Relaxed crystal structures

MnAlBO5 (P4/nmm), relaxed in r2SCAN+U:
{"group": "P4/nmm", "origin": 2, "cell": {"a": 6.007, "c": 4.585}, "sites": [["Mn", "2c", 0.25, 0.25, 0.3637], ["Al", "2a", 0.75, 0.25, 0], ["B", "2b", 0.75, 0.25, 0.5], ["O", "2c", 0.25, 0.25, 0.7289], ["O", "8i", 0.25, 0.5621, 0.2936]]}

MnAlBO5 (Pnnm), relaxed in r2SCAN+U:
{"group": "Pnnm", "cell": {"a": 7.439, "b": 7.63, "c": 5.43}, "sites": [["Mn", "4e", 0, 0, 0.2452], ["Al", "4g", 0.3622, 0.1286, 0.5], ["B", "4g", 0.2356, 0.2539, 0], ["O", "4g", 0.4009, 0.3686, 0.5], ["O", "4g", 0.4131, 0.3492, 0], ["O", "4g", 0.104, 0.3899, 0], ["O", "8h", 0.2204, 0.1414, 0.2261]]}

MnAlBO5 (P-1), relaxed in r2SCAN+U:
{"group": "P-1", "cell": {"a": 5.218, "b": 4.486, "c": 6.41, "alpha": 70.2, "beta": 74.46, "gamma": 90.85}, "sites": [["Mn", "2i", 0.7796, 0.8867, 0.1969], ["Al", "2i", 0.2812, 0.4017, 0.2029], ["B", "2i", 0.7498, 0.2449, 0.498], ["O", "2i", 0.6244, 0.6243, 0.0896], ["O", "2i", 0.123, 0.7898, 0.0907], ["O", "2i", 0.927, 0.184, 0.3197], ["O", "2i", 0.4215, 0.9992, 0.3222], ["O", "2i", 0.7497, 0.5517, 0.4999]]}

MnAlBO5 (P-1), relaxed in r2SCAN+U:
{"group": "P-1", "cell": {"a": 5.231, "b": 4.458, "c": 28.993, "alpha": 85.67, "beta": 93.43, "gamma": 90.17}, "sites": [["Mn", "2i", 0.8606, 0.9811, 0.0412], ["Mn", "2i", 0.3615, 0.4793, 0.0416], ["Mn", "2i", 0.5865, 0.9438, 0.1242], ["Mn", "2i", 0.0791, 0.4398, 0.124], ["Mn", "2i", 0.3038, 0.8882, 0.2047], ["Al", "2i", 0.8033, 0.3997, 0.2064], ["Al", "2i", 0.982, 0.3367, 0.3242], ["Al", "2i", 0.4833, 0.8362, 0.3246], ["Al", "2i", 0.661, 0.7788, 0.4415], ["Al", "2i", 0.1607, 0.2787, 0.4414], ["B", "2i", 0.3925, 0.3598, 0.2656], ["B", "2i", 0.8944, 0.8662, 0.2658], ["B", "2i", 0.0717, 0.8076, 0.3829], ["B", "2i", 0.5716, 0.3076, 0.383], ["B", "2i", 0.7501, 0.2501, 0.5], ["O", "2i", 0.0716, 0.2848, 0.0655], ["O", "2i", 0.5723, 0.1505, 0.0654], ["O", "2i", 0.6473, 0.6756, 0.0172], ["O", "2i", 0.1473, 0.8078, 0.0173], ["O", "2i", 0.7918, 0.2482, 0.1484], ["O", "2i", 0.2902, 0.1034, 0.148], ["O", "2i", 0.3721, 0.6319, 0.1003], ["O", "2i", 0.8724, 0.7695, 0.1001], ["O", "2i", 0.0994, 0.5826, 0.1836], ["O", "2i", 0.5978, 0.7377, 0.1836], ["O", "2i", 0.4975, 0.2266, 0.2299], ["O", "2i", -0.0056, 0.0436, 0.2304], ["O", "2i", 0.3921, 0.669, 0.266], ["O", "2i", 0.8928, 0.5581, 0.2658], ["O", "2i", 0.794, 0.0019, 0.302], ["O", "2i", 0.2944, 0.1904, 0.302], ["O", "2i", 0.171, 0.6706, 0.3468], ["O", "2i", 0.6704, 0.4798, 0.3468], ["O", "2i", 0.0717, 0.1163, 0.3828], ["O", "2i", 0.5718, 0.9989, 0.383], ["O", "2i", 0.4726, 0.4441, 0.4191], ["O", "2i", 0.9725, 0.6354, 0.419], ["O", "2i", 0.8491, 0.1136, 0.4639], ["O", "2i", 0.3491, 0.9222, 0.4639], ["O", "2i", 0.7501, 0.5588, 0.5]]}

MnAlBO5 (P-1), relaxed in r2SCAN+U:
{"group": "P-1", "cell": {"a": 6.905, "b": 7.572, "c": 5.458, "alpha": 90.73, "beta": 101.47, "gamma": 105.76}, "sites": [["Mn", "2i", 0.3395, 0.7078, 0.4615], ["Al", "2i", 0.3211, 0.7045, 0.9544], ["Al", "2i", 0.1171, 0.3805, 0.6393], ["Mn", "2i", 0.1096, 0.9251, 0.1629], ["B", "2i", 0.2903, 0.0606, 0.7129], ["B", "2i", 0.2922, 0.3432, 0.1802], ["O", "2i", 0.1088, 0.1658, 0.134], ["O", "2i", 0.1254, 0.6841, 0.1787], ["O", "2i", 0.2777, 0.4501, 0.966], ["O", "2i", 0.2873, 0.9443, 0.9264], ["O", "2i", 0.1124, 0.1396, 0.6656], ["O", "2i", 0.1278, 0.6315, 0.6404], ["O", "2i", 0.2864, 0.4438, 0.4117], ["O", "2i", 0.2943, 0.9521, 0.4805], ["O", "2i", 0.4799, 0.2766, 0.2339], ["O", "2i", 0.4808, 0.2181, 0.754]]}

MnAlBO5 (Cmc21), relaxed in r2SCAN+U:
{"group": "Cmc2_1", "cell": {"a": 2.885, "b": 8.463, "c": 11.863}, "sites": [["Mn", "4a", 0, 0.2701, 0.402], ["Al", "4a", 0, 0.2669, 0.106], ["B", "4a", 0, 0.9922, 0.25], ["O", "4a", 0, 0.1534, 0.2483], ["O", "4a", 0, 0.9105, 0.3519], ["O", "4a", 0, 0.9015, 0.1546], ["O", "4a", 0, 0.3456, 0.5464], ["O", "4a", 0, 0.3485, 0.9525]]}

MnAlBO5 (P21/c), relaxed in r2SCAN+U:
{"group": "P2_1/c", "cell": {"a": 5.232, "b": 4.475, "c": 11.668, "beta": 98.64}, "sites": [["Mn", "4e", 0.6341, 0.7412, 0.8486], ["Al", "4e", 0.1252, 0.2606, 0.8509], ["B", "4e", 0.7472, 0.2414, 1.0002], ["O", "4e", 0.4199, 0.4211, 0.796], ["O", "4e", 0.917, 0.5871, 0.7951], ["O", "4e", 0.8345, 0.0923, 0.91], ["O", "4e", 0.3322, 0.9142, 0.9105], ["O", "4e", 0.7495, 0.5499, 0.0008]]}

MnAlBO5 (Pnma), relaxed in r2SCAN+U:
{"group": "Pbnm", "cell": {"a": 7.096, "b": 7.4, "c": 5.65}, "sites": [["Mn", "4a", 0, 0, 0], ["Al", "4c", 0.1006, 0.3406, 0.25], ["B", "4c", 0.1545, 0.331, 0.75], ["O", "4c", 0.3759, 0.3753, 0.75], ["O", "4c", 0.3378, 0.4378, 0.25], ["O", "4c", 0.4404, 0.991, 0.75], ["O", "8d", 0.13, 0.2231, 0.532]]}

Mg2(CO3)F2 (C2/c), relaxed in r2SCAN+U:
{"group": "C2/c", "cell": {"a": 12.826, "b": 4.645, "c": 5.581, "beta": 108.57}, "sites": [["Mg", "8f", 0.1441, 0.2344, 0.2702], ["C", "4e", 0, 0.7355, 0.25], ["O", "4e", 0, 0.0125, 0.25], ["O", "8f", 0.0814, 0.4018, 0.9014], ["F", "8f", 0.2078, 0.0848, 0.626]]}

MnAlBO5 (P21/c), relaxed in r2SCAN+U:
{"group": "P2_1/c", "cell": {"a": 7.171, "b": 4.339, "c": 9.459, "beta": 110.27}, "sites": [["Mn", "4e", 0.0941, -0.0005, 0.3967], ["Al", "4e", 0.3147, 0.5078, 0.6804], ["B", "4e", 0.3032, 0.0654, 0.8597], ["O", "4e", 0.1099, 0.7184, 0.0642], ["O", "4e", 0.1168, 0.2478, 0.7363], ["O", "4e", 0.2832, 0.1967, 0.9963], ["O", "4e", 0.2843, 0.7392, 0.8467], ["O", "4e", 0.4567, 0.1942, 0.8139]]}
